Relaxed structures: Amm2 KNbO3(100) on F-43m GaAs(100)

2 cells of KNbO3(100) on 2 of GaAs(100), with [001] along [001]; the film is strained by −0.6% and −0.9% in the plane and +0.3% along its normal. The learned potential PET-MAD placed the film on the substrate, for up to three pairs of terminations. DFT then relaxed up to 6 Å on each side of the interface, with the rest of the substrate held and the rest of the film rigid, and the same atoms of each slab alone.

The interface (16 As, 16 Ga, 10 K, 10 Nb and 30 O atoms), relaxed in r2SCAN+rVV10:
82
Lattice="3.9949 3.9949 0 -3.9949 3.9949 0 0 0 56" pbc="T T F"
Ga -3.994 3.994 6.603
As -0.006 2.286 6.698
As -0.003 5.702 6.697
Ga 1.994 1.995 8.205
Ga 1.993 5.991 8.204
As -2 3.992 9.653
As 1.999 3.991 9.652
Ga 0 0 11.06
Ga 0 3.995 11.06
As 0 1.998 12.473
As 0 5.992 12.473
Ga -1.998 1.998 13.885
Ga 1.998 1.998 13.885
As -1.998 3.995 15.297
As 1.997 3.995 15.297
Ga 0 0 16.71
Ga 0 3.995 16.71
As 0 1.998 18.122
As 0 5.992 18.122
Ga -1.998 1.998 19.535
Ga 1.998 1.998 19.535
As -1.998 3.995 20.947
As 1.997 3.995 20.947
Ga -0.003 0.004 22.379
Ga 0.003 3.998 22.361
As 0.003 2.015 23.774
As -0.004 5.984 23.77
Ga -2.001 2.018 25.197
Ga -1.996 5.992 25.214
As 2.27 4.02 26.639
As -2.241 3.992 26.701
Ga 0.027 3.991 27.375
K -1.82 6.106 29.215
O 0.107 4.056 29.279
Nb 0.246 4.188 31.133
O 0.157 2.034 31.189
O -1.905 4.093 31.213
O 2.179 4.054 31.181
O 0.12 6.112 31.171
Nb -3.772 4.164 31.413
K -1.783 2.156 33.219
O 0.162 4.098 33.242
K -1.79 6.145 33.245
O -3.845 4.094 33.261
O 0.144 2.084 35.265
O -1.855 4.085 35.264
O 2.14 4.085 35.264
Nb -3.713 4.221 35.264
Nb 0.282 4.221 35.264
O 0.144 6.079 35.265
K -1.785 2.154 37.254
O -3.86 4.074 37.254
O 0.135 4.074 37.254
K -1.785 6.149 37.254
O 0.144 2.084 39.244
O -1.855 4.085 39.243
O 2.14 4.085 39.243
Nb -3.713 4.221 39.243
Nb 0.282 4.221 39.243
O 0.144 6.079 39.244
K -1.785 2.154 41.233
O -3.86 4.074 41.233
O 0.135 4.074 41.233
K -1.785 6.149 41.233
O 0.144 2.084 43.223
O -1.855 4.085 43.222
O 2.14 4.085 43.222
Nb -3.713 4.221 43.222
Nb 0.282 4.221 43.222
O 0.144 6.079 43.223
O -3.849 4.082 45.167
O 0.15 4.086 45.231
K -1.801 2.137 45.251
K -1.797 6.134 45.279
Nb 0.2 4.137 47.074
O 0.111 2.128 47.371
O -1.805 4.043 47.367
O 2.072 4.089 47.363
O 0.153 6.006 47.362
Nb -3.772 4.161 47.506
O -3.855 4.069 49.265
K -1.841 2.097 49.371

The strained slab of Amm2 KNbO3(100) alone (10 K, 10 Nb and 30 O atoms), relaxed in r2SCAN+rVV10:
50
Lattice="3.9949 3.9949 0 -3.9949 3.9949 0 0 0 33.6" pbc="T T F"
K -1.84 6.103 6.713
O 0.142 4.088 6.791
Nb 0.22 4.169 8.554
O 0.163 2.036 8.683
O -1.911 4.11 8.682
O 2.199 4.062 8.668
O 0.116 6.147 8.667
Nb -3.795 4.148 8.97
K -1.788 2.161 10.763
O -3.837 4.106 10.807
K -1.794 6.151 10.79
O 0.153 4.102 10.854
O 0.147 2.098 12.822
O -1.851 4.099 12.821
O 2.143 4.099 12.821
Nb -3.71 4.235 12.821
Nb 0.285 4.235 12.821
O 0.147 6.093 12.822
K -1.782 2.168 14.811
O -3.857 4.088 14.811
O 0.139 4.088 14.811
K -1.782 6.163 14.811
O 0.147 2.098 16.801
O -1.851 4.099 16.8
O 2.143 4.099 16.8
Nb -3.71 4.235 16.8
Nb 0.285 4.235 16.8
O 0.147 6.093 16.801
K -1.782 2.168 18.79
O -3.857 4.088 18.79
O 0.139 4.088 18.79
K -1.782 6.163 18.79
O 0.147 2.098 20.78
O -1.851 4.099 20.779
O 2.143 4.099 20.779
Nb -3.71 4.235 20.779
Nb 0.285 4.235 20.779
O 0.147 6.093 20.78
O -3.846 4.097 22.724
K -1.798 2.151 22.808
O 0.154 4.1 22.789
K -1.793 6.148 22.837
Nb 0.203 4.151 24.631
O 0.115 2.142 24.928
O -1.802 4.057 24.924
O 2.076 4.103 24.92
O 0.157 6.02 24.919
Nb -3.769 4.176 25.063
O -3.852 4.084 26.823
K -1.838 2.111 26.928

The interface (16 As, 16 Ga, 10 K, 10 Nb and 30 O atoms), relaxed in r2SCAN+rVV10:
82
Lattice="3.9949 3.9949 0 -3.9949 3.9949 0 0 0 57.6" pbc="T T F"
As 0.002 5.972 7.06
Ga -1.498 5.989 8.845
Ga 1.494 5.989 8.851
As -1.999 3.994 10.171
As 1.998 3.991 10.172
Ga 0 0.022 11.604
Ga -0.001 3.974 11.603
As 0 1.998 13.019
As 0 5.992 13.019
Ga -1.998 1.998 14.431
Ga 1.998 1.998 14.431
As -1.998 3.995 15.844
As 1.997 3.995 15.844
Ga 0 0 17.256
Ga 0 3.995 17.256
As 0 1.998 18.669
As 0 5.992 18.669
Ga -1.998 1.998 20.081
Ga 1.998 1.998 20.081
As -1.998 3.995 21.494
As 1.997 3.995 21.494
Ga 0 0 22.906
Ga 0 3.995 22.906
As 0.022 2.013 24.316
As -0.017 5.975 24.322
Ga 2 5.968 25.691
Ga 2.003 2.017 25.779
As -2.145 3.954 27.148
As 2.114 4.047 27.189
Ga -0.043 3.51 28.149
Ga 0.068 0.116 28.927
As 0.609 2.21 29.944
O -0.13 7.019 30.409
K 1.618 5.103 30.49
O -0.176 4.863 32.344
O -2.129 2.861 32.402
Nb -0.289 7.039 32.375
O -0.164 0.897 32.518
Nb -0.279 3.008 32.513
O 1.841 2.963 32.488
O -0.181 2.895 34.428
K -2.164 4.962 34.405
K 1.824 4.955 34.435
O -0.148 6.86 34.434
O -0.195 0.878 36.422
O -2.194 2.879 36.421
O 1.801 2.879 36.421
Nb -0.057 3.016 36.421
O -0.195 4.873 36.422
Nb -0.057 7.011 36.421
O -0.204 2.869 38.411
K -2.124 4.943 38.411
K 1.871 4.943 38.411
O -0.204 6.863 38.411
O -0.195 0.878 40.401
O -2.194 2.879 40.4
O 1.801 2.879 40.4
Nb -0.057 3.016 40.401
O -0.195 4.873 40.401
Nb -0.057 7.011 40.401
O -0.204 2.869 42.391
K -2.124 4.943 42.391
K 1.871 4.943 42.391
O -0.204 6.863 42.391
O -0.195 0.878 44.38
O -2.194 2.879 44.379
O 1.801 2.879 44.379
Nb -0.057 3.016 44.38
O -0.195 4.873 44.38
Nb -0.057 7.011 44.38
O -0.194 2.877 46.324
K -2.141 4.926 46.409
K 1.859 4.928 46.437
O -0.189 6.875 46.389
Nb -0.139 6.927 48.232
O -0.186 0.805 48.52
O 1.851 2.837 48.525
O -2.262 2.883 48.521
O -0.228 4.917 48.529
Nb -0.117 2.956 48.664
O -0.199 2.864 50.423
K -2.18 4.886 50.529
